Relaxed structures from a DFT study of La on C's site in SiC (P63mc)

They can include metastable forms and reference structures, such as a clean host or a free molecule. Learned potentials proposed many of the starting structures, and made any amorphous part.

A periodic cell (C47LaSi48, charge +5, atomic moments summing to 1 μB), relaxed in r2SCAN:
96
Lattice="0 0 10.0772 9.2335 5.3309 0 0 10.6619 0" pbc="T T T"
Si 0.002 5.341 0.005
Si 3.09 5.344 0.01
Si 6.146 5.315 0.008
Si 1.55 7.97 0.012
Si 4.592 7.987 0.014
Si 3.087 10.646 0.009
Si 6.144 10.675 0.009
Si 4.643 13.317 0.013
Si 7.685 13.301 0.012
Si 0.004 1.705 1.607
C 1.541 2.658 1.868
C 0.002 5.326 1.9
C 3.091 5.322 1.893
C 6.159 5.32 1.895
C 1.542 7.98 1.893
C 4.613 7.989 1.895
C 7.696 7.987 1.869
C -0.001 10.599 1.866
C 3.072 10.652 1.896
C 6.142 10.654 1.892
C 4.62 13.321 1.894
C 7.693 13.311 1.893
Si 4.622 4.431 2.516
Si 1.552 4.467 2.482
Si 0 7.106 2.519
Si 3.074 7.097 2.512
Si 6.128 7.085 2.494
Si 1.558 9.742 2.507
Si 4.608 9.763 2.516
Si 7.681 9.803 2.48
Si 3.102 12.417 2.493
Si 6.157 12.43 2.511
Si 7.673 15.073 2.506
La 9.192 7.527 4.195
C 1.54 4.432 4.414
C 4.636 4.446 4.413
C 0 7.093 4.414
C 3.064 7.096 4.402
C 6.134 7.084 4.399
C 1.562 9.735 4.406
C 4.595 9.777 4.411
C 7.695 9.775 4.412
C 3.108 12.413 4.399
C 6.168 12.429 4.402
C 7.677 15.074 4.407
Si 4.533 8.008 5.046
Si 4.703 13.34 5.045
Si 6.165 5.319 5.067
Si 0 5.356 5.082
Si 3.138 5.373 5.055
Si 1.542 7.947 5.053
Si 3.073 10.646 5.067
Si 6.1 10.707 5.055
Si 7.694 13.279 5.053
Si 0.007 10.295 5.19
Si 2.235 3.013 5.351
Si 6.956 8.38 5.371
C 0.001 5.334 6.943
C 3.085 5.338 6.937
C 6.158 5.327 6.938
C 1.541 7.981 6.928
C 4.599 7.989 6.935
C 3.076 10.657 6.938
C 6.148 10.675 6.938
C 4.63 13.322 6.931
C 7.694 13.313 6.927
C 1.536 2.659 6.978
C 7.701 7.989 6.978
C 0.001 10.629 6.99
Si 0.002 3.583 7.566
Si 3.15 3.592 7.617
Si 1.547 6.216 7.579
Si 4.626 6.221 7.579
Si 7.684 6.194 7.562
Si 0.002 8.816 7.586
Si 3.061 8.879 7.577
Si 6.086 8.923 7.617
Si 1.552 11.525 7.564
Si 7.69 11.55 7.58
Si 4.608 11.553 7.579
Si 6.175 14.21 7.575
C 0.003 3.552 9.453
C 3.122 3.569 9.47
C 1.547 6.203 9.463
C 4.626 6.22 9.463
C 7.699 6.211 9.458
C 0.002 8.817 9.454
C 3.07 8.879 9.462
C 6.117 8.899 9.471
C 1.536 11.544 9.459
C 7.691 11.534 9.464
C 4.609 11.55 9.463
C 6.167 14.208 9.461
Si 1.591 2.693 9.984
Si 7.645 8.022 9.984
Si -0.001 10.569 9.971

A periodic cell (C47LaSi48, charge +4, atomic moments summing to 0.5 μB), relaxed in r2SCAN:
96
Lattice="0 0 10.0772 9.2335 5.3309 0 0 10.6619 0" pbc="T T T"
C 1.583 2.688 1.825
C 7.668 8.017 1.836
C 0.007 10.623 1.835
C 4.625 2.671 1.872
C 0.005 5.324 1.877
C 3.089 5.331 1.872
C 6.167 5.335 1.88
C 1.543 7.987 1.873
C 4.618 8.001 1.877
C 3.076 10.666 1.877
C 6.152 10.665 1.874
C 7.701 13.322 1.877
Si 0.012 1.78 2.123
Si 4.626 4.445 2.488
Si 1.551 4.452 2.472
Si 0.005 7.101 2.49
Si 3.083 7.106 2.478
Si 6.149 7.11 2.477
Si 1.55 9.757 2.475
Si 4.615 9.777 2.49
Si 7.689 9.787 2.476
Si 3.094 12.441 2.471
Si 6.158 12.44 2.478
Si 7.695 15.093 2.476
C 7.679 4.443 4.39
C 1.538 4.468 4.382
C 4.637 4.451 4.389
C 0.008 7.091 4.391
C 3.088 7.102 4.376
C 6.149 7.09 4.39
C 1.586 9.743 4.381
C 4.608 9.786 4.392
C 7.696 9.825 4.382
C 3.102 12.422 4.381
C 6.157 12.447 4.376
La 9.148 7.063 4.93
Si 0 5.343 5.05
Si 3.137 5.38 5.033
Si 1.577 7.919 5.033
Si 4.55 8.015 5.04
Si 3.091 10.653 5.05
Si 6.109 10.73 5.033
Si 4.691 13.349 5.033
Si 7.681 13.256 5.04
Si 6.148 5.324 5.053
Si 2.238 3.066 5.28
Si 6.955 8.444 5.299
Si 0.021 9.798 5.297
C 1.534 2.662 6.925
C 3.082 5.342 6.914
C 6.146 5.323 6.919
C 1.555 7.977 6.917
C 4.597 7.991 6.922
C 7.676 7.999 6.943
C 3.085 10.655 6.917
C 6.148 10.683 6.917
C 9.232 10.669 6.917
C 4.63 13.322 6.913
C 7.682 13.311 6.921
C 9.228 15.974 6.941
Si 3.14 3.587 7.588
Si 1.547 6.211 7.566
Si 4.617 6.226 7.566
Si 7.651 6.192 7.578
Si 0.001 8.808 7.596
Si 3.074 8.877 7.568
Si 6.09 8.921 7.596
Si 9.232 8.931 7.571
Si 1.579 11.523 7.57
Si 7.688 11.547 7.567
Si 4.615 11.557 7.567
Si 6.164 14.208 7.566
C 0.003 3.553 9.433
C 3.102 3.565 9.441
C 1.543 6.211 9.445
C 4.624 6.224 9.446
C 7.698 6.218 9.439
C 0.006 8.858 9.449
C 3.076 8.886 9.447
C 6.137 8.899 9.45
C 1.542 11.55 9.432
C 7.696 11.544 9.447
C 4.614 11.554 9.445
C 6.165 14.216 9.446
Si 1.563 2.677 10.012
Si 7.675 8.01 10.018
Si 0.004 10.635 10.017
Si 0.003 5.336 10.065
Si 3.086 5.341 10.066
Si 6.153 5.327 10.066
Si 1.549 7.983 10.069
Si 4.607 7.997 10.071
Si 3.085 10.659 10.064
Si 6.151 10.674 10.069
Si 4.631 13.326 10.066
Si 7.692 13.316 10.071

A periodic cell (C47LaSi48, charge +7), relaxed in r2SCAN:
96
Lattice="0 0 10.0772 9.2335 5.3309 0 0 10.6619 0" pbc="T T T"
Si 0.002 5.349 0.011
Si 6.14 5.32 0.012
Si 3.092 5.356 0.012
Si 1.556 7.972 0.012
Si 4.59 7.993 0.012
Si 3.095 10.651 0.011
Si 6.146 10.686 0.012
Si 4.647 13.324 0.012
Si 7.68 13.302 0.012
Si 9.229 7.105 1.432
C 1.542 2.665 1.86
C 4.622 2.67 1.894
C 0.002 5.328 1.903
C 3.087 5.33 1.894
C 6.157 5.329 1.902
C 1.536 7.989 1.893
C 4.615 8 1.893
C 7.691 7.997 1.862
C 0 10.656 1.861
C 3.078 10.662 1.903
C 6.15 10.659 1.893
C 7.699 13.32 1.893
Si 4.618 4.441 2.512
Si 1.548 4.466 2.479
Si -0.001 7.105 2.512
Si 3.078 7.107 2.497
Si 6.131 7.099 2.48
Si 1.555 9.753 2.478
Si 4.615 9.771 2.512
Si 7.687 9.795 2.479
Si 3.104 12.432 2.478
Si 6.156 12.435 2.497
Si 7.677 15.084 2.48
La 0.04 1.786 4.05
C 3.061 1.773 4.403
C 1.529 4.429 4.403
C 4.633 4.45 4.413
C 7.695 4.456 4.403
C 0 7.086 4.413
C 3.077 7.11 4.39
C 6.17 7.098 4.403
C 1.533 9.793 4.403
C 4.599 9.782 4.412
C 7.711 9.757 4.403
C 6.157 12.434 4.39
Si 0.003 5.334 5.081
Si 6.152 5.326 5.081
Si 3.143 5.383 5.05
Si 1.551 7.919 5.052
Si 4.541 8.025 5.052
Si 3.083 10.659 5.081
Si 6.095 10.708 5.053
Si 7.682 13.244 5.051
Si 4.695 13.354 5.05
Si 2.141 3.012 5.331
Si 7.117 8.323 5.319
Si 9.228 15.321 5.322
C 0.003 5.332 6.942
C 3.085 5.337 6.926
C 6.155 5.328 6.942
C 1.544 7.986 6.927
C 4.608 7.996 6.926
C 3.082 10.66 6.942
C 6.152 10.669 6.927
C 4.628 13.328 6.926
C 7.692 13.317 6.926
C 0.001 0.001 6.978
C 1.538 2.663 6.978
C 7.698 7.994 6.978
Si 0.002 3.588 7.569
Si 3.165 3.602 7.622
Si 1.545 6.209 7.58
Si 4.625 6.226 7.581
Si 7.666 6.2 7.57
Si 0.003 8.788 7.618
Si 3.07 8.886 7.581
Si 6.076 8.932 7.617
Si 1.572 11.531 7.568
Si 7.694 11.539 7.581
Si 4.614 11.557 7.58
Si 6.168 14.216 7.58
C 1.54 0.89 9.461
C 0.003 3.551 9.461
C 3.13 3.582 9.466
C 1.548 6.209 9.462
C 4.626 6.228 9.461
C 7.698 6.219 9.462
C 0.002 8.827 9.464
C 3.069 8.885 9.461
C 6.109 8.912 9.464
C 7.693 11.539 9.461
C 4.614 11.56 9.462
C 6.17 14.215 9.461
Si 1.615 2.707 9.968
Si 7.621 8.038 9.969
Si 0.001 10.574 9.968

A periodic cell (C47LaSi48, charge +6, atomic moments summing to 0.5 μB), relaxed in r2SCAN:
96
Lattice="0 0 10.0772 9.2335 5.3309 0 0 10.6619 0" pbc="T T T"
Si 1.557 7.982 0.001
Si 4.604 7.992 0.003
Si 6.154 10.681 0.002
Si 7.686 13.314 0.003
Si 0.019 1.785 1.815
C 1.569 2.68 1.867
C 4.624 2.669 1.879
C 0.007 5.33 1.886
C 3.088 5.331 1.88
C 6.162 5.332 1.889
C 1.545 7.993 1.882
C 4.621 8 1.886
C 7.691 8.005 1.885
C 0.008 10.65 1.885
C 3.082 10.664 1.886
C 6.158 10.665 1.882
C 7.702 13.326 1.886
Si 4.62 4.441 2.496
Si 1.549 4.469 2.479
Si 0.006 7.109 2.496
Si 3.083 7.105 2.484
Si 6.136 7.099 2.484
Si 1.569 9.754 2.486
Si 4.622 9.775 2.496
Si 7.695 9.805 2.486
Si 3.108 12.431 2.479
Si 6.158 12.441 2.484
Si 7.679 15.088 2.483
C 4.633 4.449 4.399
C 1.534 4.455 4.39
C 7.692 4.455 4.4
C 0.006 7.096 4.399
C 3.089 7.096 4.38
C 6.166 7.095 4.4
C 1.58 9.751 4.39
C 4.611 9.782 4.399
C 7.699 9.817 4.391
C 3.088 12.426 4.389
C 6.153 12.451 4.38
La 9.059 7.013 4.596
Si 3.143 5.379 5.043
Si 1.579 7.91 5.037
Si 4.544 8.015 5.045
Si 6.103 10.737 5.036
Si 7.677 13.251 5.044
Si 4.692 13.356 5.043
Si 0.001 5.345 5.065
Si 6.145 5.322 5.071
Si 3.092 10.652 5.065
Si 2.157 3.02 5.27
Si 6.967 8.447 5.324
Si 0.029 9.807 5.323
C 1.525 2.655 6.922
C 0.003 5.338 6.926
C 3.084 5.338 6.918
C 6.148 5.324 6.93
C 9.232 5.337 6.93
C 1.551 7.986 6.92
C 4.606 7.991 6.926
C 7.7 7.989 6.931
C 3.087 10.657 6.926
C 6.155 10.675 6.92
C 4.627 13.325 6.918
C 7.686 13.317 6.925
Si 0 3.595 7.556
Si 3.147 3.591 7.599
Si 1.545 6.211 7.572
Si 4.621 6.223 7.575
Si 7.657 6.195 7.563
Si 0.002 8.805 7.613
Si 3.076 8.886 7.575
Si 6.09 8.922 7.613
Si 1.576 11.526 7.556
Si 7.697 11.544 7.575
Si 4.614 11.556 7.572
Si 6.163 14.214 7.575
C 0.006 3.556 9.434
C 7.698 6.218 9.44
C 1.545 11.55 9.435
C 4.619 11.555 9.45
C 3.107 3.568 9.454
C 1.547 6.216 9.45
C 4.624 6.225 9.454
C 0.006 8.857 9.465
C 3.079 8.886 9.454
C 6.138 8.9 9.466
C 7.698 11.547 9.454
C 6.166 14.215 9.454
Si 1.577 2.685 9.979
Si 7.67 8.014 9.987
Si 0.005 10.627 9.987
Si 0.005 5.345 10.069
Si 3.087 5.348 10.075
Si 6.147 5.323 10.072
Si 3.094 10.656 10.07
Si 4.638 13.322 10.075

A periodic cell (C47LaSi48, charge -3), relaxed in r2SCAN:
96
Lattice="0 0 10.0772 9.2335 5.3309 0 0 10.6619 0" pbc="T T T"
Si 3.072 5.324 0.001
Si 4.607 8.008 0.014
Si 6.142 10.668 0.016
Si 7.702 13.338 -0.001
Si 9.146 7.155 1.77
C 7.553 8.086 1.825
C 1.601 2.696 1.899
C 4.639 2.68 1.876
C 3.086 5.337 1.884
C 6.164 5.35 1.875
C 1.542 7.968 1.876
C 4.59 8.001 1.895
C 0.011 10.588 1.901
C 9.224 10.648 1.875
C 3.083 10.656 1.874
C 6.139 10.686 1.898
C 7.694 13.318 1.881
Si 1.546 4.452 2.512
Si 4.625 4.455 2.514
Si 3.069 7.102 2.535
Si 6.126 7.127 2.526
Si 1.549 9.729 2.511
Si 4.611 9.776 2.523
Si 7.663 9.792 2.526
Si 3.113 12.447 2.509
Si 9.227 12.425 2.512
Si 6.155 12.451 2.536
Si 7.687 15.089 2.512
La 0.622 1.413 4.286
C 7.605 4.411 4.372
C 1.522 4.527 4.376
C 4.654 4.483 4.384
C 3.067 7.103 4.424
C 6.089 7.122 4.41
C 1.598 9.673 4.393
C 4.601 9.78 4.419
C 7.647 9.823 4.412
C 3.188 12.428 4.391
C 9.212 12.378 4.382
C 6.151 12.453 4.427
Si 6.156 5.361 5.026
Si 4.579 8.007 5.038
Si 9.206 10.643 5.027
Si 6.128 10.691 5.04
Si 4.64 2.727 5.082
Si 3.12 5.337 5.069
Si 1.496 7.937 5.08
Si 7.579 8.064 5.099
Si 3.067 10.664 5.068
Si 7.712 13.288 5.068
Si 2.275 3.133 5.33
Si 9.188 15.118 5.334
C 6.151 5.33 6.914
C 4.61 8.005 6.922
C 3.097 10.648 6.939
C 6.143 10.662 6.922
C 9.228 10.663 6.913
C 1.512 2.663 6.965
C 3.093 5.378 6.967
C 9.222 5.354 6.97
C 1.571 7.954 6.974
C 7.634 8.03 6.988
C 4.664 13.315 6.977
C 7.659 13.287 6.967
Si 3.112 3.577 7.532
Si 7.677 6.235 7.54
Si 9.212 8.892 7.542
Si 1.549 11.545 7.515
Si 9.231 14.173 7.531
Si 1.548 6.205 7.582
Si 4.622 6.242 7.567
Si 3.082 8.873 7.575
Si 6.112 8.909 7.574
Si 7.676 11.533 7.567
Si 4.629 11.55 7.575
Si 6.17 14.212 7.585
C 3.075 3.558 9.445
C 7.655 6.215 9.409
C 6.118 8.91 9.446
C 9.222 8.924 9.412
C 1.577 11.535 9.407
C 9.231 14.221 9.444
C 6.161 3.569 9.469
C 1.531 6.212 9.469
C 4.616 6.233 9.463
C 3.07 8.88 9.463
C 4.621 11.562 9.463
C 7.685 11.55 9.463
Si 7.69 8.001 10.03
Si 0.001 0.065 10.068
Si 1.491 2.638 10.067
Si 4.611 2.678 10.072
Si 6.155 5.343 10.071
Si 1.523 7.997 10.072
Si 3.085 10.661 10.065
Si 9.223 10.658 10.071

A periodic cell (C47LaSi48, charge -3, atomic moments summing to 0.8 μB), relaxed in r2SCAN:
96
Lattice="0 0 10.0772 9.2335 5.3309 0 0 10.6619 0" pbc="T T T"
Si 4.612 2.678 0
Si 3.077 5.322 0.004
Si 4.608 7.999 0.018
Si 6.148 10.666 0.02
Si 9.222 10.662 -0.001
Si 7.702 13.33 0.001
Si 9.178 7.129 1.672
C 1.603 2.688 1.895
C 4.639 2.679 1.879
C 3.082 5.334 1.888
C 6.163 5.348 1.875
C 1.536 7.967 1.878
C 4.593 7.997 1.9
C 7.589 8.057 1.865
C 0.012 10.584 1.883
C 9.224 10.646 1.878
C 3.084 10.656 1.873
C 6.144 10.677 1.902
C 7.69 13.319 1.885
Si 1.536 4.45 2.517
Si 4.627 4.453 2.509
Si 3.063 7.103 2.541
Si 6.13 7.117 2.525
Si 1.56 9.726 2.494
Si 4.608 9.774 2.528
Si 7.675 9.783 2.53
Si 3.127 12.435 2.497
Si 6.151 12.448 2.541
Si 9.226 12.421 2.507
Si 7.68 15.092 2.509
La 0.597 1.46 4.197
C 7.617 4.427 4.371
C 1.513 4.513 4.38
C 4.649 4.482 4.382
C 3.059 7.108 4.427
C 6.081 7.12 4.413
C 1.604 9.71 4.381
C 4.613 9.772 4.418
C 7.648 9.829 4.419
C 3.175 12.41 4.385
C 9.211 12.391 4.379
C 6.148 12.456 4.428
Si 6.151 5.358 5.026
Si 4.574 8.002 5.043
Si 6.129 10.696 5.045
Si 9.208 10.655 5.028
Si 4.633 2.728 5.083
Si 3.112 5.333 5.069
Si 1.492 7.956 5.078
Si 7.541 8.08 5.129
Si 3.092 10.654 5.055
Si 7.713 13.302 5.064
Si 2.265 3.114 5.344
Si 9.204 15.157 5.331
C 6.149 5.331 6.914
C 4.609 8.006 6.93
C 3.088 10.655 6.93
C 6.14 10.663 6.931
C 9.228 10.668 6.915
C 1.508 2.664 6.983
C 3.089 5.378 6.967
C 9.219 5.363 6.979
C 1.568 7.964 6.971
C 7.63 8.035 7.005
C 4.662 13.315 6.977
C 7.662 13.292 6.961
Si 3.113 3.58 7.539
Si 7.672 6.236 7.547
Si 1.548 11.548 7.535
Si 9.228 14.177 7.528
Si 1.55 6.212 7.584
Si 4.619 6.241 7.572
Si 3.08 8.873 7.576
Si 6.111 8.911 7.588
Si 9.21 8.899 7.551
Si 7.676 11.539 7.57
Si 4.628 11.553 7.576
Si 6.17 14.21 7.584
C 3.084 3.56 9.449
C 7.656 6.208 9.412
C 9.223 8.927 9.417
C 1.577 11.53 9.408
C 9.231 14.204 9.44
C 6.163 3.566 9.468
C 1.534 6.209 9.469
C 4.617 6.229 9.463
C 3.075 8.88 9.463
C 6.119 8.905 9.462
C 7.686 11.548 9.462
C 4.62 11.556 9.465
Si 0.004 0.036 10.043
Si 7.692 7.996 10.043
Si 1.504 2.641 10.051
Si 6.151 5.342 10.074
Si 1.523 7.994 10.076
Si 3.08 10.659 10.068

A periodic cell (C47LaSi48, charge +5), relaxed in r2SCAN:
96
Lattice="0 0 10.0772 9.2335 5.3309 0 0 10.6619 0" pbc="T T T"
Si 1.564 7.966 0.003
Si 4.601 7.987 -0.001
Si 6.154 10.678 0.003
Si 7.69 13.298 0
Si 0.066 1.804 1.586
C 1.601 2.688 1.842
C 7.7 7.992 1.846
C 0.011 10.65 1.845
C 0.011 5.322 1.886
C 3.092 5.326 1.878
C 6.159 5.319 1.886
C 1.549 7.981 1.883
C 4.623 7.998 1.882
C 3.088 10.655 1.886
C 6.16 10.658 1.883
C 4.631 13.321 1.878
C 7.711 13.312 1.882
Si 4.618 4.43 2.506
Si 1.555 4.463 2.494
Si 0.012 7.097 2.504
Si 3.09 7.094 2.496
Si 6.132 7.09 2.469
Si 1.573 9.745 2.478
Si 4.626 9.769 2.504
Si 7.698 9.795 2.478
Si 3.114 12.423 2.493
Si 6.162 12.437 2.497
Si 7.679 15.072 2.468
La 8.831 6.857 4.114
C 4.634 4.439 4.401
C 1.559 4.462 4.395
C 0.014 7.081 4.402
C 3.103 7.077 4.389
C 6.158 7.104 4.403
C 1.579 9.736 4.387
C 4.614 9.78 4.402
C 7.693 9.806 4.387
C 3.114 12.427 4.394
C 6.153 12.457 4.389
C 7.705 15.088 4.403
Si 3.122 5.337 5.041
Si 1.585 7.899 5.029
Si 6.106 10.731 5.029
Si 4.656 13.343 5.041
Si 0.017 5.322 5.054
Si 6.138 5.307 5.068
Si 4.554 8.017 5.05
Si 3.091 10.661 5.052
Si 7.692 13.243 5.05
Si 1.819 2.816 5.158
Si 7.067 8.393 5.325
Si 0.042 9.894 5.328
C 0.005 5.32 6.923
C 3.091 5.328 6.917
C 6.152 5.316 6.928
C 1.546 7.978 6.915
C 4.605 7.988 6.93
C 3.082 10.652 6.922
C 6.154 10.658 6.915
C 4.631 13.32 6.916
C 7.693 13.302 6.931
C 1.565 2.668 6.976
C 7.694 7.988 6.967
C 0.003 10.647 6.968
Si 0.019 3.568 7.549
Si 1.572 11.54 7.549
Si 3.138 3.575 7.572
Si 1.552 6.195 7.562
Si 4.616 6.213 7.568
Si 7.668 6.19 7.551
Si 0.002 8.794 7.617
Si 3.071 8.881 7.568
Si 6.09 8.912 7.615
Si 7.699 11.527 7.568
Si 4.614 11.554 7.562
Si 6.162 14.198 7.568
C 0.014 3.545 9.443
C 3.142 3.578 9.437
C 1.552 6.203 9.448
C 7.699 6.208 9.435
C 1.551 11.547 9.443
C 4.621 11.55 9.448
C 4.631 6.222 9.451
C 0.013 8.831 9.466
C 3.077 8.88 9.452
C 6.128 8.902 9.465
C 7.702 11.532 9.452
C 6.177 14.207 9.451
Si 1.625 2.702 9.959
Si 7.652 8.013 9.97
Si 0.006 10.597 9.971
Si 0.01 5.335 10.073
Si 3.098 5.341 10.075
Si 6.149 5.314 10.069
Si 3.099 10.649 10.073
Si 4.647 13.32 10.074

A periodic cell (C47LaSi48, charge +4, atomic moments summing to 0.5 μB), relaxed in r2SCAN:
96
Lattice="0 0 10.0772 9.2335 5.3309 0 0 10.6619 0" pbc="T T T"
Si 0.082 1.809 1.608
C 1.619 2.697 1.833
C 7.709 7.996 1.84
C 0.019 10.655 1.843
C 0.025 5.327 1.868
C 3.104 5.335 1.868
C 6.168 5.323 1.869
C 1.561 7.988 1.869
C 4.633 8.005 1.869
C 3.098 10.663 1.869
C 6.175 10.661 1.87
C 4.646 13.325 1.868
C 7.722 13.314 1.869
Si 4.629 4.434 2.495
Si 1.568 4.468 2.488
Si 0.025 7.1 2.493
Si 3.101 7.103 2.493
Si 6.138 7.093 2.462
Si 1.582 9.753 2.471
Si 4.635 9.777 2.492
Si 7.715 9.8 2.474
Si 3.126 12.429 2.487
Si 6.175 12.439 2.492
Si 7.687 15.075 2.459
La 8.824 6.859 4.175
C 4.641 4.442 4.387
C 1.578 4.472 4.383
C 0.025 7.081 4.386
C 3.113 7.092 4.382
C 6.16 7.1 4.391
C 1.598 9.74 4.371
C 4.619 9.788 4.385
C 7.716 9.816 4.372
C 3.134 12.434 4.384
C 6.171 12.454 4.382
C 7.705 15.09 4.389
Si 0.033 5.325 5.035
Si 3.131 5.346 5.027
Si 1.59 7.915 5.02
Si 4.574 8.024 5.04
Si 3.101 10.668 5.033
Si 6.125 10.723 5.021
Si 4.669 13.343 5.027
Si 7.709 13.254 5.039
Si 1.818 2.812 5.144
Si 6.143 5.309 5.053
Si 7.031 8.43 5.33
Si 0.056 9.859 5.325
C 0.018 5.324 6.91
C 3.105 5.333 6.905
C 6.165 5.322 6.915
C 1.569 7.977 6.908
C 4.612 7.992 6.923
C 3.094 10.662 6.908
C 6.166 10.678 6.91
C 4.643 13.328 6.903
C 7.7 13.305 6.922
C 1.591 2.679 6.967
C 7.716 7.988 6.955
C 0.013 10.66 6.955
Si 0.036 3.567 7.534
Si 1.568 6.2 7.55
Si 7.685 6.2 7.538
Si 1.579 11.55 7.535
Si 3.147 3.579 7.558
Si 4.627 6.222 7.553
Si 0.017 8.803 7.585
Si 3.085 8.888 7.555
Si 6.11 8.917 7.582
Si 7.713 11.535 7.557
Si 4.627 11.564 7.551
Si 6.174 14.202 7.553
C 0.026 3.555 9.427
C 3.15 3.581 9.428
C 1.566 6.209 9.437
C 4.641 6.229 9.439
C 7.705 6.212 9.422
C 0.024 8.843 9.446
C 3.09 8.887 9.44
C 6.144 8.907 9.443
C 7.713 11.538 9.442
C 1.564 11.55 9.428
C 4.632 11.556 9.437
C 6.187 14.211 9.438
Si 1.626 2.702 9.95
Si 7.671 8.016 9.963
Si 0.015 10.611 9.963
Si 0.024 5.34 10.058
Si 3.109 5.344 10.064
Si 6.16 5.319 10.053
Si 1.572 7.976 10.064
Si 4.618 7.997 10.061
Si 3.109 10.656 10.06
Si 6.166 10.679 10.065
Si 4.656 13.326 10.064
Si 7.706 13.307 10.062

A periodic cell (C47LaSi48, charge +4, atomic moments summing to 0.5 μB), relaxed in r2SCAN:
96
Lattice="0 0 10.0772 9.2335 5.3309 0 0 10.6619 0" pbc="T T T"
Si 0.001 5.326 0.013
Si 3.081 5.326 0.01
Si 4.598 7.977 0.01
Si 6.153 10.659 0.011
Si 4.635 13.308 0.008
C 1.541 7.943 1.85
C 0 10.501 1.768
C 7.694 13.275 1.85
C 1.527 2.605 1.93
C 0.001 5.292 1.911
C 3.079 5.292 1.89
C 6.155 5.307 1.874
C 7.707 7.936 1.93
C 4.608 7.966 1.887
C 3.079 10.636 1.874
C 6.154 10.625 1.89
C 4.625 13.298 1.886
Si 0 1.559 2.264
Si 1.547 4.413 2.508
Si 4.62 4.413 2.495
Si 0 7.081 2.491
Si 3.068 7.072 2.483
Si 6.135 7.073 2.503
Si 1.564 9.7 2.454
Si 4.612 9.743 2.495
Si 7.684 9.747 2.507
Si 3.099 12.403 2.502
Si 6.163 12.406 2.483
Si 7.668 15.032 2.454
C 4.625 4.438 4.401
C 1.573 4.477 4.439
C 0.001 7.109 4.391
C 3.043 7.096 4.378
C 6.075 7.076 4.401
C 1.593 9.7 4.351
C 4.61 9.764 4.403
C 7.657 9.821 4.438
C 3.166 12.401 4.399
C 6.189 12.437 4.377
C 7.642 15.035 4.351
La 9.207 7.815 4.911
Si 0.003 10.385 4.905
Si 6.162 5.313 5.044
Si 3.138 5.399 5.05
Si 1.538 7.96 5.025
Si 4.486 7.991 5.026
Si 3.074 10.641 5.044
Si 6.096 10.742 5.048
Si 4.743 13.328 5.027
Si 7.699 13.293 5.024
Si 0 5.404 5.083
Si 2.403 3.069 5.348
Si 6.817 8.419 5.353
C 9.232 5.395 6.803
C 6.153 5.333 6.913
C 0.001 5.356 6.942
C 3.089 5.354 6.939
C 1.544 7.999 6.896
C 4.607 8.003 6.924
C 3.078 10.664 6.913
C 6.144 10.685 6.936
C 4.627 13.332 6.923
C 7.691 13.33 6.895
C 1.578 2.712 6.976
C 7.647 8.044 6.978
Si 7.67 6.216 7.535
Si 0.001 8.876 7.499
Si 1.563 11.547 7.536
Si 0 3.627 7.626
Si 1.547 6.238 7.574
Si 4.629 6.228 7.573
Si 3.061 8.893 7.559
Si 4.605 11.559 7.573
Si 7.689 11.57 7.572
Si 6.175 14.222 7.559
Si 3.143 3.604 7.654
Si 6.09 8.936 7.661
C 7.701 6.203 9.422
C 0.002 8.851 9.376
C 3.077 8.872 9.441
C 1.535 11.534 9.422
C 6.159 14.203 9.441
C 0.002 3.54 9.481
C 3.091 3.543 9.501
C 1.542 6.197 9.452
C 4.619 6.21 9.453
C 6.145 8.875 9.506
C 4.616 11.54 9.453
C 7.694 11.528 9.451
Si 1.538 7.974 10.043
Si 0 10.6 9.982
Si 7.697 13.306 10.043
Si 1.54 2.637 10.071
Si 6.153 5.315 10.059
Si 7.695 7.968 10.071
Si 3.081 10.645 10.06

A periodic cell (C47LaSi48, charge +3), relaxed in r2SCAN:
96
Lattice="0 0 10.0772 9.2335 5.3309 0 0 10.6619 0" pbc="T T T"
Si 6.165 5.343 0.01
Si 1.567 7.999 0.006
Si 4.626 8.015 0.007
Si 6.166 10.694 0.006
Si 7.708 13.335 0.009
C 4.669 2.7 1.848
C 1.681 2.754 1.768
C 3.128 5.369 1.848
C 0.054 0.05 1.928
C 0.026 5.351 1.868
C 6.192 5.359 1.906
C 1.574 8.011 1.884
C 4.653 8.026 1.889
C 7.759 8.028 1.926
C 3.103 10.684 1.867
C 6.18 10.694 1.883
C 7.732 13.353 1.891
Si 0.195 1.898 2.309
Si 1.594 4.508 2.452
Si 4.644 4.464 2.49
Si 7.728 4.461 2.509
Si 0.032 7.124 2.496
Si 3.117 7.128 2.491
Si 6.183 7.138 2.508
Si 1.585 9.781 2.505
Si 4.641 9.803 2.497
Si 7.717 9.819 2.505
Si 3.156 12.463 2.453
Si 6.185 12.471 2.491
C 1.581 4.529 4.348
C 3.168 12.443 4.348
C 4.62 4.451 4.386
C 0.018 7.102 4.396
C 3.108 7.092 4.384
C 6.102 7.117 4.43
C 1.628 9.715 4.395
C 4.614 9.803 4.397
C 7.685 9.889 4.395
C 6.151 12.48 4.384
C 7.672 15.061 4.432
Si 1.77 2.806 4.889
La 8.619 6.758 4.938
Si 4.656 2.695 5.02
Si 0.024 5.343 5.037
Si 3.118 5.359 5.02
Si 1.608 7.906 5.028
Si 3.093 10.687 5.036
Si 6.105 10.774 5.029
Si 6.1 5.304 5.071
Si 4.542 8.03 5.054
Si 7.679 13.253 5.053
Si 6.923 8.535 5.33
Si 0.077 9.725 5.337
C 1.491 2.644 6.792
C 4.619 2.671 6.893
C 0.002 5.338 6.91
C 3.08 5.338 6.894
C 6.14 5.328 6.936
C 1.552 7.982 6.926
C 4.584 8.003 6.942
C 3.079 10.67 6.91
C 6.143 10.689 6.926
C 7.677 13.306 6.943
C 7.632 8.018 6.981
C 9.214 15.936 6.983
Si 3.091 3.567 7.492
Si 9.228 8.911 7.529
Si 1.553 11.541 7.529
Si 1.55 6.208 7.556
Si 4.604 6.229 7.567
Si 7.64 6.195 7.626
Si 3.068 8.895 7.571
Si 6.087 8.924 7.631
Si 7.692 11.546 7.571
Si 4.606 11.573 7.557
Si 9.228 14.144 7.634
Si 6.152 14.208 7.568
C 1.554 0.913 9.418
C 0.024 3.565 9.418
C 3.111 3.579 9.373
C 6.182 3.572 9.45
C 1.557 6.23 9.44
C 4.641 6.243 9.449
C 4.63 11.57 9.439
C 7.712 6.236 9.483
C 0.022 8.886 9.492
C 3.09 8.902 9.453
C 6.162 8.913 9.49
C 7.71 11.561 9.453
Si 1.594 2.704 9.986
Si 4.639 2.686 10.042
Si 3.102 5.349 10.041
Si 0.03 0.02 10.072
Si 0.018 5.348 10.056
Si 7.721 8.022 10.07
Si 3.096 10.679 10.056
